Triclinic Ca3MgAs2N6 from first principles

Ca3MgAs2N6 was modelled from Mg2AsN3 (Cmc21; itself a constructed crystal) by replacing 75% of the Mg by Ca in an ordered pattern.

We optimised the atoms and lattice with plane-wave r2SCAN. We then ran the hybrid HSE06 on the result. For comparison we relaxed it with PBEsol.

Computing times, on virtual CPUs of a shared AMD EPYC server
Method | k-points | One run
r2SCAN | 5×5×5 | 2.5 min on 1 CPU
PBEsol | 5×5×5 | 95 s on 1 CPU
r2SCAN+D4 | 5×5×5 | 84 s on 1 CPU
HSE06 | 3×3×3 | 63 s on 1 CPU
One run is the wall time to compute the 12-atom cell from scratch, at fixed geometry with those k-points, plus any analysis of its bands, orbitals and charges, which differs between methods.

data_Ca3MgAs2N6
_symmetry_space_group_name_H-M 'P1'
_symmetry_Int_Tables_number 1
_cell_length_a 5.087
_cell_length_b 6.218
_cell_length_c 6.238
_cell_angle_alpha 60.15
_cell_angle_beta 89.82
_cell_angle_gamma 89.9
loop_
_atom_site_label
_atom_site_fract_x
_atom_site_fract_y
_atom_site_fract_z
N1 0.8549 0.6043 0.3961
N2 0.355 0.4124 0.6338
N3 0.4462 0.9601 0.3021
N4 0.9591 0.0609 0.661
N5 0.4419 0.6262 0.0742
N6 0.9003 0.3372 0.9366
Ca1 0.9695 0.9985 0.3198
Ca2 0.4639 0.0124 0.6684
Ca3 0.9683 0.6578 0.0096
Mg1 0.4929 0.3292 0.9928
As1 0.5002 0.6585 0.3403
As2 0.9967 0.3426 0.6652

At 0 K, r2SCAN finds no imaginary vibration at the zone centre. Its r2SCAN energy of mixing from Mg2AsN3 and Ca2AsN3 in the Cmc21 structure is +19 meV/atom.

Property | r2SCAN | HSE06 | PBEsol
Band gap (eV) | 3.01 | 3.83 | 2.49
Formation energy (eV/atom) | −0.734 | n/a | −0.664
Volume per atom (Å³) | 14.26 | n/a | 14.16
Mean static permittivity | 10.6 | n/a | 11.3
Bulk modulus (GPa) | n/a | n/a | 113
Harmonic-mean electron mass (m_e) | 0.346 | n/a | 0.338

In r2SCAN the gap is indirect; the valence edge is mainly N p; the conduction edge is mainly N s and Ca s.